Relaxed point defects in Ti5Si3 (P63/mcm)

Each is one defect in a periodic cell, named by the atoms that it adds and removes. Nearby atoms may have rearranged, and its site needn't be the most stable one. Unless it was free, the lattice is the bulk crystal's, which may come from another functional.

One Ti vacancy (Si36Ti59, net moment 1.3 μB), relaxed in r2SCAN:
95
Lattice="0 0 -10.2235 0 -12.8945 0 -11.1669 6.4472 0" pbc="T T T"
Si -2.242 -8.979 -8.99
Si -9.715 -3.899 -8.99
Si -10.377 -0.016 -8.99
Ti -0.929 -11.299 -8.933
Ti -4.646 -8.066 -8.948
Ti -9.303 -6.438 -8.948
Si -6.637 -6.446 -8.948
Ti -1.876 -6.44 -8.933
Ti -4.648 -4.836 -8.942
Si -2.26 -3.919 -8.947
Si -5.986 -2.53 -8.947
Ti -8.362 -1.602 -8.933
Ti -0.933 -1.607 -8.942
Ti -5.586 -0.004 -8.942
Si -2.92 0.002 -8.947
Ti -8.385 1.609 -8.948
Si -5.987 2.523 -8.948
Si -9.711 3.923 -8.948
Ti 0 -8.596 -7.785
Ti -3.718 -10.739 -7.665
Ti -7.452 -4.298 -7.665
Ti -3.722 -2.149 -7.666
Ti -11.163 2.142 -7.665
Ti -7.445 4.298 -7.667
Si -1.442 -10.362 -6.405
Si -5.182 -8.973 -6.386
Ti -2.789 -8.074 -6.393
Si -0.809 -6.465 -6.405
Si -8.25 -6.448 -6.386
Ti -5.584 -6.447 -6.391
Ti -10.225 -4.825 -6.393
Ti -2.793 -4.841 -6.389
Si -5.186 -3.918 -6.386
Si -8.917 -2.515 -6.405
Si -1.458 -2.532 -6.386
Ti -6.519 -1.608 -6.389
Ti -9.32 0.005 -6.393
Si -4.523 0.003 -6.386
Ti -1.856 0.002 -6.389
Ti -6.513 1.612 -6.391
Si -8.903 2.527 -6.386
Ti -10.237 4.834 -6.391
Ti -3.707 -10.736 -5.112
Ti 0 -8.596 -5.112
Ti -7.46 -4.289 -5.112
Ti 0 -4.316 -5.112
Ti -3.722 -2.149 -5.111
Ti -7.445 4.298 -5.113
Ti -0.942 -11.273 -3.831
Si -2.25 -8.962 -3.818
Ti -4.648 -8.055 -3.835
Ti -9.311 -6.445 -3.835
Si -6.644 -6.444 -3.837
Ti -1.847 -6.442 -3.831
Ti -4.654 -4.835 -3.832
Si -9.725 -3.915 -3.818
Si -2.264 -3.92 -3.837
Si -5.985 -2.526 -3.837
Ti -8.378 -1.627 -3.831
Ti -0.93 -1.613 -3.832
Si -10.358 -0.018 -3.818
Ti -5.583 0.001 -3.832
Si -2.917 -0.001 -3.837
Ti -8.374 1.606 -3.835
Si -5.981 2.529 -3.837
Si -9.709 3.915 -3.837
Ti -3.714 -10.745 -2.558
Ti -7.449 -4.291 -2.558
Ti -0.004 -4.305 -2.558
Ti -3.722 -2.149 -2.556
Ti -7.445 4.298 -2.558
Ti 0 -8.596 -2.439
Si -5.18 -8.977 -1.277
Ti -2.805 -8.049 -1.29
Ti -5.581 -6.451 -1.282
Si -8.247 -6.445 -1.277
Ti -10.238 -4.852 -1.29
Ti -2.782 -4.838 -1.275
Si -5.18 -3.924 -1.275
Si -1.456 -2.524 -1.275
Ti -6.521 -1.619 -1.275
Ti -9.291 0.007 -1.29
Si -4.53 0.001 -1.275
Ti -1.864 0.009 -1.275
Ti -6.519 1.612 -1.282
Si -8.907 2.528 -1.277
Ti -10.234 4.84 -1.282
Si -1.452 -10.347 -1.233
Si -0.79 -6.464 -1.233
Si -8.925 -2.531 -1.233
Ti -3.712 -10.739 0
Ti -7.455 -4.292 0
Ti 0 -4.31 0
Ti -3.722 -2.149 0
Ti -7.445 4.298 0

One Si vacancy (Si35Ti60, net moment 1.3 μB), relaxed in r2SCAN:
95
Lattice="0 0 -10.2235 0 -12.8945 0 -11.1669 6.4472 0" pbc="T T T"
Ti 0.001 -8.6 -10.221
Ti -7.435 -8.509 -10.212
Ti -7.435 -4.385 -10.212
Ti 0.001 -4.295 -10.221
Ti -0.932 -11.279 -8.946
Si -2.273 -8.969 -8.946
Ti -4.655 -7.985 -8.946
Ti -9.377 -6.447 -8.946
Ti -1.834 -6.447 -8.946
Ti -4.655 -4.909 -8.946
Si -9.698 -3.925 -8.946
Si -2.273 -3.926 -8.946
Si -5.987 -2.573 -8.946
Ti -8.37 -1.626 -8.946
Ti -0.932 -1.615 -8.946
Si -10.35 0 -8.946
Ti -5.601 0 -8.946
Si -2.924 0 -8.946
Ti -8.37 1.626 -8.946
Si -5.987 2.573 -8.946
Si -9.698 3.925 -8.946
Ti -3.728 -10.74 -7.669
Ti 0.001 -8.6 -7.67
Ti -7.435 -8.509 -7.679
Ti -7.435 -4.385 -7.679
Ti 0.001 -4.295 -7.67
Ti -3.728 -2.154 -7.669
Si -1.466 -10.363 -6.388
Si -5.181 -8.953 -6.417
Ti -2.786 -8.053 -6.384
Si -8.272 -6.447 -6.371
Si -0.791 -6.447 -6.388
Ti -10.252 -4.832 -6.383
Ti -2.786 -4.842 -6.384
Si -5.181 -3.941 -6.417
Si -8.892 -2.541 -6.416
Si -1.466 -2.531 -6.388
Ti -6.504 -1.631 -6.392
Ti -9.289 0 -6.393
Si -4.531 0 -6.393
Ti -1.863 0 -6.39
Ti -6.504 1.631 -6.392
Si -8.892 2.541 -6.416
Ti -10.252 4.832 -6.383
Ti -5.588 -6.447 -6.323
Ti -7.441 -4.294 -5.113
Ti -11.157 -2.152 -5.113
Ti -3.732 -2.153 -5.114
Ti -11.157 2.152 -5.113
Ti -3.732 2.153 -5.114
Ti -7.441 4.294 -5.113
Ti -0.936 -11.281 -3.834
Si -2.26 -8.975 -3.834
Ti -4.656 -8.066 -3.834
Ti -9.294 -6.447 -3.834
Si -6.644 -6.447 -3.834
Ti -1.857 -6.447 -3.834
Ti -4.656 -4.828 -3.834
Si -9.71 -3.928 -3.834
Si -2.26 -3.919 -3.834
Si -5.987 -2.525 -3.834
Ti -8.378 -1.623 -3.834
Ti -0.936 -1.613 -3.834
Si -10.357 0 -3.834
Ti -5.589 0 -3.834
Si -2.925 0 -3.834
Ti -8.378 1.623 -3.834
Si -5.987 2.525 -3.834
Si -9.71 3.928 -3.834
Ti -7.441 -4.294 -2.554
Ti -11.157 -2.152 -2.555
Ti -3.732 -2.153 -2.554
Ti -11.157 2.152 -2.555
Ti -3.732 2.153 -2.554
Ti -7.441 4.294 -2.554
Si -1.466 -10.363 -1.279
Si -5.181 -8.953 -1.251
Ti -2.786 -8.053 -1.284
Si -8.272 -6.447 -1.296
Ti -5.588 -6.447 -1.345
Si -0.791 -6.447 -1.279
Ti -10.252 -4.832 -1.284
Ti -2.786 -4.842 -1.284
Si -5.181 -3.941 -1.251
Si -8.892 -2.541 -1.252
Si -1.466 -2.531 -1.279
Ti -6.504 -1.631 -1.276
Ti -9.289 0 -1.274
Si -4.531 0 -1.275
Ti -1.863 0 -1.278
Ti -6.504 1.631 -1.276
Si -8.892 2.541 -1.252
Ti -10.252 4.832 -1.284
Ti -3.728 -10.74 0.001
Ti -3.728 -2.154 0.001
